Relaxed surfaces of Zr6C2N (P42/mnm)

Miller indices refer to the conventional cell with roughly a = 5.5 Å, c = 10.1 Å. A slab's termination, or an adsorbate's site, needn't be the most stable one. Unless it was free, the lattice is the bulk crystal's, which may come from another functional.

A (210) slab with N4Zr30 beyond the crystal's formula (C10N9Zr60), relaxed in r2SCAN:
79
Lattice="10.1105 0 0 0 12.239 0 0 0 25.7846" pbc="T T F"
Zr 5.069 0.507 7.835
Zr 3.451 6.57 7.837
Zr 10.037 6.582 7.848
Zr 8.507 0.639 7.868
Zr 1.572 0.676 7.859
Zr 6.703 6.594 7.865
N 0.028 2.212 7.983
Zr 3.469 10.161 8.268
Zr 9.979 10.206 8.271
Zr 1.581 3.832 8.437
Zr 8.557 3.837 8.382
Zr 5.013 3.916 8.371
Zr 6.727 10.183 8.361
N 5.09 6.005 9.211
C 8.364 5.997 9.177
Zr 1.677 8.197 9.944
Zr 4.914 8.122 10.067
Zr 8.553 8.148 10.053
Zr 3.387 1.78 10.201
Zr 6.719 1.778 10.208
Zr 0.006 1.815 10.285
N 0.036 9.762 10.417
C 3.317 9.762 10.46
Zr 6.717 5.415 10.647
Zr 3.411 5.403 10.663
Zr 10.058 5.428 10.678
Zr 1.657 11.287 10.748
Zr 5 11.326 10.778
Zr 8.477 11.327 10.814
C 1.715 1.195 11.739
N 5.037 1.196 11.707
C 8.413 1.187 11.78
Zr 5.051 3.347 12.525
Zr 1.672 3.386 12.517
Zr 8.442 3.351 12.574
Zr 10.076 9.197 12.627
Zr 3.431 9.224 12.684
Zr 6.726 9.186 12.659
N 0 4.896 12.892
C 3.378 4.909 12.883
C 6.733 4.882 12.901
Zr 3.384 0.606 13.126
Zr 6.68 0.567 13.101
Zr 0.035 0.594 13.158
Zr 1.669 6.441 13.211
Zr 5.059 6.444 13.26
Zr 8.438 6.405 13.268
C 1.697 8.604 14.005
C 8.395 8.596 14.046
N 5.073 8.596 14.078
Zr 1.634 10.703 14.971
Zr 5.111 10.704 15.007
Zr 8.454 10.743 15.036
Zr 0.052 4.363 15.107
Zr 3.394 4.376 15.138
Zr 6.7 4.388 15.122
C 6.794 0.029 15.325
N 10.075 0.029 15.367
Zr 10.105 7.977 15.5
Zr 3.391 8.013 15.577
Zr 6.724 8.012 15.584
Zr 1.558 1.643 15.732
Zr 5.197 1.669 15.718
Zr 8.434 1.594 15.84
C 1.747 3.794 16.607
N 5.021 3.786 16.573
Zr 8.53 5.959 17.347
Zr 5.097 5.876 17.414
Zr 1.554 5.954 17.402
Zr 3.384 11.847 17.424
Zr 0.132 11.824 17.514
Zr 6.641 11.869 17.516
N 10.083 7.579 17.801
Zr 0.074 3.209 17.937
Zr 3.407 3.197 17.919
Zr 6.66 3.221 17.947
Zr 8.539 9.115 17.926
Zr 1.604 9.152 17.916
Zr 5.042 9.284 17.95

A (210) slab with Zr6 beyond the crystal's formula (C18N9Zr60), relaxed in r2SCAN:
87
Lattice="10.1105 0 0 0 12.239 0 0 0 25.7846" pbc="T T F"
Zr 5.055 0.773 7.728
Zr 1.658 0.783 7.772
Zr 8.452 0.783 7.772
N 0 2.189 7.942
C 3.348 2.191 7.907
C 6.762 2.191 7.907
Zr 0 6.635 7.854
Zr 3.387 6.592 7.874
Zr 6.724 6.592 7.874
Zr 1.663 3.789 8.345
Zr 5.055 3.795 8.332
Zr 8.447 3.789 8.345
Zr 0 10.097 8.27
Zr 3.346 10.06 8.275
Zr 6.765 10.06 8.275
C 1.696 6.009 9.134
N 5.055 6.01 9.149
C 8.414 6.009 9.134
Zr 1.661 8.188 10.05
Zr 8.45 8.188 10.05
Zr 5.055 8.177 10.052
Zr 3.393 1.811 10.244
Zr 6.718 1.811 10.244
Zr 0 1.815 10.261
N 0 9.76 10.444
C 3.366 9.761 10.45
C 6.745 9.761 10.45
Zr 0 5.393 10.64
Zr 3.397 5.393 10.64
Zr 6.713 5.393 10.64
Zr 1.665 11.293 10.726
Zr 5.055 11.3 10.702
Zr 8.445 11.293 10.726
C 1.7 1.195 11.724
N 5.055 1.192 11.7
C 8.411 1.195 11.724
Zr 5.055 3.349 12.553
Zr 1.66 3.365 12.552
Zr 8.45 3.365 12.552
Zr 0 9.221 12.651
Zr 3.404 9.224 12.677
Zr 6.706 9.224 12.677
N 0 4.896 12.892
C 3.365 4.896 12.892
C 6.746 4.896 12.892
Zr 0 0.57 13.134
Zr 3.404 0.567 13.108
Zr 6.706 0.567 13.108
Zr 1.66 6.427 13.232
Zr 5.055 6.442 13.232
Zr 8.45 6.427 13.232
C 1.7 8.596 14.06
N 5.055 8.599 14.085
C 8.411 8.596 14.06
Zr 0 4.399 15.145
Zr 3.397 4.398 15.145
Zr 6.713 4.398 15.145
Zr 1.665 10.737 15.059
Zr 5.055 10.73 15.083
Zr 8.445 10.737 15.059
N 0 0.031 15.341
C 3.366 0.031 15.334
C 6.745 0.031 15.334
Zr 0 7.977 15.524
Zr 3.393 7.98 15.54
Zr 6.718 7.98 15.54
Zr 1.661 1.603 15.735
Zr 5.055 1.614 15.733
Zr 8.45 1.603 15.735
N 5.055 3.781 16.636
C 1.696 3.783 16.65
C 8.414 3.783 16.65
Zr 1.663 6.002 17.44
Zr 8.447 6.002 17.44
Zr 5.055 5.996 17.453
Zr 0 11.933 17.514
Zr 3.346 11.97 17.509
Zr 6.765 11.97 17.509
N 0 7.602 17.843
Zr 0 3.156 17.931
Zr 3.387 3.199 17.911
Zr 6.724 3.199 17.911
C 3.348 7.601 17.877
C 6.762 7.601 17.877
Zr 1.658 9.008 18.012
Zr 8.452 9.008 18.012
Zr 5.055 9.019 18.057

A (210) slab with N2Zr6 beyond the crystal's formula (C18N11Zr60), relaxed in r2SCAN:
89
Lattice="10.1105 0 0 0 12.239 0 0 0 27.239" pbc="T T F"
Zr 1.645 0.755 8.535
Zr 5.055 0.767 8.484
Zr 8.465 0.755 8.535
C 3.303 2.202 8.634
C 6.808 2.202 8.634
Zr 0 6.642 8.589
Zr 3.379 6.57 8.605
Zr 6.732 6.57 8.605
N 0 2.17 8.685
N 5.055 10.963 8.706
Zr 5.055 3.786 9.034
Zr 3.294 9.94 8.953
Zr 6.816 9.94 8.953
Zr 0 10.039 8.998
Zr 1.647 3.777 9.058
Zr 8.464 3.777 9.058
C 1.695 5.984 9.868
N 5.055 5.969 9.879
C 8.416 5.984 9.868
Zr 1.656 8.133 10.83
Zr 5.055 8.085 10.836
Zr 8.455 8.133 10.83
Zr 0 1.813 11.008
Zr 3.395 1.836 10.982
Zr 6.716 1.836 10.982
N 0 9.736 11.171
C 3.379 9.723 11.153
C 6.731 9.723 11.153
Zr 5.055 11.295 11.293
Zr 3.396 5.347 11.363
Zr 6.714 5.347 11.363
Zr 0 5.352 11.362
Zr 1.668 11.279 11.43
Zr 8.443 11.279 11.43
N 5.055 1.166 12.429
C 1.709 1.183 12.468
C 8.401 1.183 12.468
Zr 5.055 3.331 13.32
Zr 1.663 3.354 13.313
Zr 8.448 3.354 13.313
Zr 0 9.263 13.392
Zr 3.419 9.285 13.428
Zr 6.692 9.285 13.428
N 0 4.896 13.619
C 3.366 4.896 13.619
C 6.744 4.896 13.619
Zr 0 0.528 13.847
Zr 3.419 0.506 13.811
Zr 6.692 0.506 13.811
Zr 1.663 6.437 13.926
Zr 8.448 6.437 13.926
Zr 5.055 6.46 13.919
C 1.709 8.609 14.771
N 5.055 8.625 14.81
C 8.401 8.609 14.771
Zr 1.668 10.751 15.809
Zr 8.443 10.751 15.809
Zr 0 4.439 15.877
Zr 3.396 4.444 15.876
Zr 6.714 4.444 15.876
Zr 5.055 10.735 15.946
N 0 0.056 16.068
C 3.379 0.068 16.086
C 6.731 0.068 16.086
Zr 0 7.978 16.231
Zr 3.395 7.955 16.256
Zr 6.716 7.955 16.256
Zr 1.656 1.658 16.409
Zr 5.055 1.706 16.403
Zr 8.455 1.658 16.409
C 1.695 3.807 17.371
N 5.055 3.822 17.36
C 8.416 3.807 17.371
Zr 1.647 6.014 18.181
Zr 5.055 6.005 18.205
Zr 8.464 6.014 18.181
Zr 0 11.992 18.241
Zr 3.294 12.09 18.286
Zr 6.816 12.09 18.286
N 5.055 11.067 18.533
Zr 0 3.149 18.65
Zr 3.379 3.222 18.633
Zr 6.732 3.222 18.633
N 0 7.621 18.554
C 3.303 7.589 18.604
C 6.808 7.589 18.604
Zr 1.645 9.036 18.704
Zr 8.465 9.036 18.704
Zr 5.055 9.024 18.755

A (210) slab with N6Zr30 beyond the crystal's formula (C10N11Zr60), relaxed in r2SCAN:
81
Lattice="10.1105 0 0 0 12.239 0 0 0 27.239" pbc="T T F"
Zr 5.055 0.731 8.448
Zr 1.581 0.687 8.61
Zr 8.53 0.687 8.61
Zr 0 6.6 8.574
Zr 3.447 6.589 8.592
Zr 6.664 6.589 8.592
N 0 2.218 8.719
N 5.055 11.048 8.868
Zr 3.268 10.015 8.981
Zr 6.843 10.015 8.981
Zr 0 10.196 8.985
Zr 5.055 3.996 9.105
Zr 1.564 3.849 9.179
Zr 8.546 3.849 9.179
N 5.055 6.037 9.972
Zr 1.635 8.127 10.782
Zr 8.476 8.127 10.782
Zr 3.379 1.838 10.921
Zr 6.732 1.838 10.921
Zr 5.055 8.088 10.88
Zr 0 1.805 11.019
N 0 9.743 11.16
C 3.36 9.74 11.16
C 6.751 9.74 11.16
Zr 5.055 11.287 11.286
Zr 0 5.41 11.432
Zr 3.409 5.376 11.407
Zr 6.701 5.376 11.407
Zr 1.66 11.261 11.506
Zr 8.451 11.261 11.506
N 5.055 1.167 12.359
C 1.72 1.178 12.473
C 8.391 1.178 12.473
Zr 5.055 3.333 13.265
Zr 1.669 3.367 13.278
Zr 8.442 3.367 13.278
Zr 0 9.215 13.376
Zr 3.433 9.253 13.442
Zr 6.677 9.253 13.442
N 0 4.896 13.619
C 3.382 4.896 13.619
C 6.728 4.896 13.619
Zr 3.433 0.538 13.797
Zr 6.677 0.538 13.797
Zr 0 0.576 13.863
Zr 1.669 6.424 13.961
Zr 8.442 6.424 13.961
Zr 5.055 6.458 13.974
C 1.72 8.613 14.766
C 8.391 8.613 14.766
N 5.055 8.625 14.88
Zr 1.66 10.769 15.733
Zr 8.451 10.769 15.733
Zr 0 4.381 15.807
Zr 3.409 4.415 15.832
Zr 6.701 4.415 15.832
Zr 5.055 10.743 15.953
N 0 0.048 16.079
C 3.36 0.051 16.078
C 6.751 0.051 16.078
Zr 0 7.986 16.22
Zr 3.379 7.953 16.318
Zr 6.732 7.953 16.318
Zr 5.055 1.703 16.359
Zr 1.635 1.665 16.457
Zr 8.476 1.665 16.457
N 5.055 3.754 17.267
Zr 5.055 5.795 18.133
Zr 1.564 5.943 18.06
Zr 8.546 5.943 18.06
Zr 0 11.834 18.254
Zr 3.268 12.016 18.258
Zr 6.843 12.016 18.258
N 5.055 10.982 18.371
N 0 7.573 18.52
Zr 3.447 3.202 18.647
Zr 6.664 3.202 18.647
Zr 1.581 9.104 18.629
Zr 8.53 9.104 18.629
Zr 0 3.191 18.665
Zr 5.055 9.061 18.791

A (210) slab with N5Zr36 beyond the crystal's formula (C8N9Zr60), relaxed in r2SCAN:
77
Lattice="10.1105 0 0 0 12.239 0 0 0 25.7846" pbc="T T F"
Zr 5.057 0.545 7.825
Zr 1.569 0.724 7.85
Zr 3.444 6.588 7.845
Zr 10.057 6.595 7.846
Zr 8.504 0.69 7.863
Zr 6.635 6.647 7.861
N 0.013 2.291 8.005
Zr 3.456 10.187 8.273
Zr 9.988 10.258 8.273
Zr 5.067 3.96 8.398
Zr 6.726 10.284 8.357
Zr 8.543 3.846 8.478
Zr 1.558 3.874 8.492
N 5.065 6.028 9.234
Zr 1.666 8.201 9.938
Zr 8.545 8.148 9.979
Zr 4.93 8.136 10.066
Zr 3.381 1.776 10.193
Zr 6.725 1.755 10.202
Zr 0.005 1.778 10.286
N 0.032 9.76 10.412
C 3.318 9.765 10.455
Zr 3.422 5.428 10.683
Zr 0.004 5.471 10.717
Zr 6.699 5.456 10.683
Zr 1.659 11.291 10.761
Zr 4.987 11.333 10.79
Zr 8.475 11.313 10.832
C 1.713 1.195 11.746
N 5.04 1.201 11.707
C 8.414 1.181 11.779
Zr 1.668 3.391 12.502
Zr 5.053 3.359 12.497
Zr 8.442 3.371 12.518
Zr 10.075 9.181 12.608
Zr 3.429 9.212 12.68
Zr 6.73 9.178 12.661
N 0 4.896 12.892
C 3.377 4.898 12.899
C 6.734 4.893 12.886
Zr 3.381 0.614 13.123
Zr 6.681 0.579 13.105
Zr 0.036 0.61 13.177
Zr 1.668 6.42 13.267
Zr 5.058 6.433 13.287
Zr 8.442 6.4 13.283
C 1.696 8.61 14.006
C 8.397 8.596 14.039
N 5.07 8.59 14.078
Zr 1.635 10.717 14.953
Zr 5.124 10.697 14.994
Zr 8.452 10.739 15.023
Zr 3.411 4.335 15.101
Zr 10.107 4.32 15.068
Zr 6.689 4.363 15.101
C 6.792 0.026 15.33
N 10.078 0.031 15.373
Zr 10.105 8.013 15.499
Zr 3.385 8.036 15.583
Zr 6.729 8.015 15.591
Zr 5.181 1.655 15.719
Zr 1.565 1.643 15.805
Zr 8.445 1.59 15.847
N 5.046 3.763 16.551
Zr 1.567 5.945 17.307
Zr 8.552 5.917 17.292
Zr 5.043 5.831 17.387
Zr 3.384 11.747 17.427
Zr 0.122 11.772 17.512
Zr 6.655 11.843 17.511
N 10.098 7.5 17.779
Zr 3.476 3.144 17.924
Zr 0.054 3.196 17.939
Zr 6.666 3.203 17.939
Zr 1.606 9.101 17.921
Zr 8.542 9.067 17.935
Zr 5.053 9.246 17.96

A (210) slab with N6Zr42 beyond the crystal's formula (C6N9Zr60), relaxed in r2SCAN:
75
Lattice="10.1105 0 0 0 12.239 0 0 0 25.7846" pbc="T T F"
Zr 5.055 0.529 7.819
Zr 1.597 0.695 7.87
Zr 8.514 0.695 7.87
Zr 0 6.615 7.854
Zr 3.471 6.659 7.866
Zr 6.639 6.659 7.866
N 0 2.265 8
Zr 0 10.217 8.279
Zr 3.478 10.213 8.339
Zr 6.632 10.213 8.339
Zr 5.055 3.972 8.385
Zr 1.559 3.847 8.481
Zr 8.551 3.847 8.481
N 5.055 6.025 9.244
Zr 1.596 8.147 9.953
Zr 8.514 8.147 9.953
Zr 5.055 8.122 10.092
Zr 3.379 1.772 10.204
Zr 6.732 1.772 10.204
Zr 0 1.775 10.29
N 0 9.747 10.409
Zr 0 5.449 10.716
Zr 3.413 5.427 10.68
Zr 6.698 5.427 10.68
Zr 1.631 11.316 10.784
Zr 5.055 11.34 10.774
Zr 8.48 11.316 10.784
N 5.055 1.194 11.715
C 1.713 1.186 11.764
C 8.398 1.186 11.764
Zr 1.671 3.371 12.528
Zr 5.055 3.353 12.504
Zr 8.44 3.371 12.528
Zr 0 9.199 12.598
Zr 3.407 9.235 12.682
Zr 6.703 9.235 12.682
N 0 4.896 12.892
C 3.379 4.896 12.892
C 6.731 4.896 12.892
Zr 3.407 0.556 13.102
Zr 6.703 0.556 13.102
Zr 0 0.593 13.187
Zr 1.671 6.42 13.257
Zr 5.055 6.439 13.28
Zr 8.44 6.42 13.257
C 1.713 8.605 14.02
C 8.398 8.605 14.02
N 5.055 8.597 14.07
Zr 1.631 10.714 15
Zr 5.055 10.69 15.01
Zr 8.48 10.714 15
Zr 0 4.342 15.068
Zr 3.413 4.364 15.105
Zr 6.698 4.364 15.105
N 0 0.044 15.376
Zr 0 8.016 15.495
Zr 3.379 8.019 15.581
Zr 6.732 8.019 15.581
Zr 5.055 1.669 15.692
Zr 1.596 1.644 15.831
Zr 8.514 1.644 15.831
N 5.055 3.767 16.541
Zr 1.559 5.945 17.304
Zr 8.551 5.945 17.304
Zr 5.055 5.82 17.4
Zr 3.478 11.817 17.445
Zr 6.632 11.817 17.445
Zr 0 11.813 17.506
N 0 7.526 17.784
Zr 3.471 3.133 17.919
Zr 6.639 3.133 17.919
Zr 0 3.176 17.931
Zr 1.597 9.096 17.915
Zr 8.514 9.096 17.915
Zr 5.055 9.263 17.966

A (210) slab with N3Zr36 beyond the crystal's formula (C8N7Zr60), relaxed in r2SCAN:
75
Lattice="10.1105 0 0 0 12.239 0 0 0 25.7846" pbc="T T F"
Zr 5.062 0.513 7.82
Zr 10.018 6.633 7.843
Zr 1.69 0.525 7.905
Zr 8.392 0.487 7.882
Zr 3.433 6.631 7.871
Zr 6.683 6.632 7.873
Zr 3.465 10.211 8.323
Zr 10.064 10.157 8.3
Zr 5.016 3.958 8.393
Zr 8.395 3.951 8.375
Zr 6.666 10.15 8.369
Zr 1.697 3.971 8.507
N 5.074 6.043 9.229
C 8.352 6.029 9.197
Zr 1.594 8.106 9.944
Zr 4.966 8.134 10.098
Zr 8.518 8.142 10.068
Zr 0.002 1.756 10.192
Zr 3.381 1.76 10.192
Zr 6.721 1.785 10.196
N 0.015 9.734 10.448
Zr 3.424 5.432 10.689
Zr 6.7 5.442 10.661
Zr 10.039 5.425 10.679
Zr 1.631 11.303 10.796
Zr 5.069 11.348 10.775
Zr 8.488 11.321 10.806
C 1.712 1.189 11.733
N 5.057 1.194 11.711
C 8.398 1.203 11.75
Zr 5.051 3.348 12.505
Zr 1.671 3.375 12.493
Zr 8.446 3.354 12.563
Zr -0.001 9.182 12.648
Zr 3.414 9.225 12.691
Zr 6.7 9.21 12.679
N 0 4.896 12.892
C 3.37 4.909 12.893
C 6.74 4.882 12.892
Zr 0.001 0.609 13.137
Zr 3.41 0.581 13.106
Zr 6.696 0.566 13.094
Zr 1.665 6.437 13.222
Zr 5.059 6.443 13.28
Zr 8.44 6.417 13.292
C 1.713 8.588 14.035
N 5.054 8.597 14.073
C 8.399 8.602 14.052
Zr 1.623 10.709 14.978
Zr 5.041 10.682 15.009
Zr 8.48 10.727 14.989
Zr 3.41 4.349 15.123
Zr 0.071 4.366 15.105
Zr 6.687 4.359 15.096
N 10.095 0.057 15.336
Zr 3.389 8.006 15.588
Zr 6.729 8.031 15.592
Zr 10.109 8.035 15.592
Zr 1.592 1.649 15.716
Zr 5.144 1.657 15.687
Zr 8.517 1.685 15.841
N 5.037 3.748 16.556
C 1.758 3.762 16.588
Zr 8.413 5.82 17.278
Zr 1.715 5.841 17.41
Zr 5.094 5.833 17.392
Zr 3.444 11.88 17.416
Zr 6.645 11.819 17.461
Zr 0.047 11.873 17.484
Zr 0.092 3.158 17.942
Zr 3.427 3.159 17.912
Zr 6.677 3.16 17.914
Zr 1.719 9.304 17.903
Zr 8.421 9.266 17.88
Zr 5.048 9.278 17.965
